Relaxed surfaces of PbPd3 (Pm-3m)

Miller indices refer to the conventional cell with roughly a = 4.1 Å. A slab's termination, or an adsorbate's site, needn't be the most stable one. Unless it was free, the lattice is the bulk crystal's, which may come from another functional.

A (111) slab with S added as an adsorbate (Pb4Pd12S), relaxed in RPBE with the first 8 atoms held:
17
Lattice="5.8723 0 0 2.9362 5.0856 0 0 0 21.6121" pbc="T T F"
Pb 5.872 3.39 5.858
Pd 1.448 0.836 6.051
Pd 4.424 0.836 6.051
Pd 2.936 3.413 6.051
Pb 2.936 1.695 8.368
Pd 5.872 1.712 8.368
Pd 4.418 4.23 8.368
Pd 7.326 4.23 8.368
Pb 0.002 0.001 10.76
Pd 2.938 0.006 10.767
Pd 1.475 2.541 10.767
Pd 4.402 2.541 10.767
Pd 1.503 0.866 13.182
Pd 4.377 0.867 13.182
Pd 2.94 3.356 13.181
Pb 5.876 3.391 13.226
S 0.003 0.001 14.786

A (111) slab with S added as an adsorbate (Pb4Pd12S), relaxed in RPBE with the first 8 atoms held:
17
Lattice="5.8723 0 0 2.9362 5.0856 0 0 0 21.6121" pbc="T T F"
Pb 5.872 3.39 5.858
Pd 1.448 0.836 6.051
Pd 4.424 0.836 6.051
Pd 2.936 3.413 6.051
Pb 2.936 1.695 8.368
Pd 5.872 1.712 8.368
Pd 4.418 4.23 8.368
Pd 7.326 4.23 8.368
Pb 5.872 0.001 10.665
Pd 4.422 2.554 10.769
Pd 7.323 2.554 10.769
Pd 5.872 5.066 10.769
Pd 1.452 0.841 13.059
Pd 4.42 0.841 13.059
Pd 2.936 3.411 13.058
Pb 5.872 3.392 13.345
S 2.936 1.698 14.646
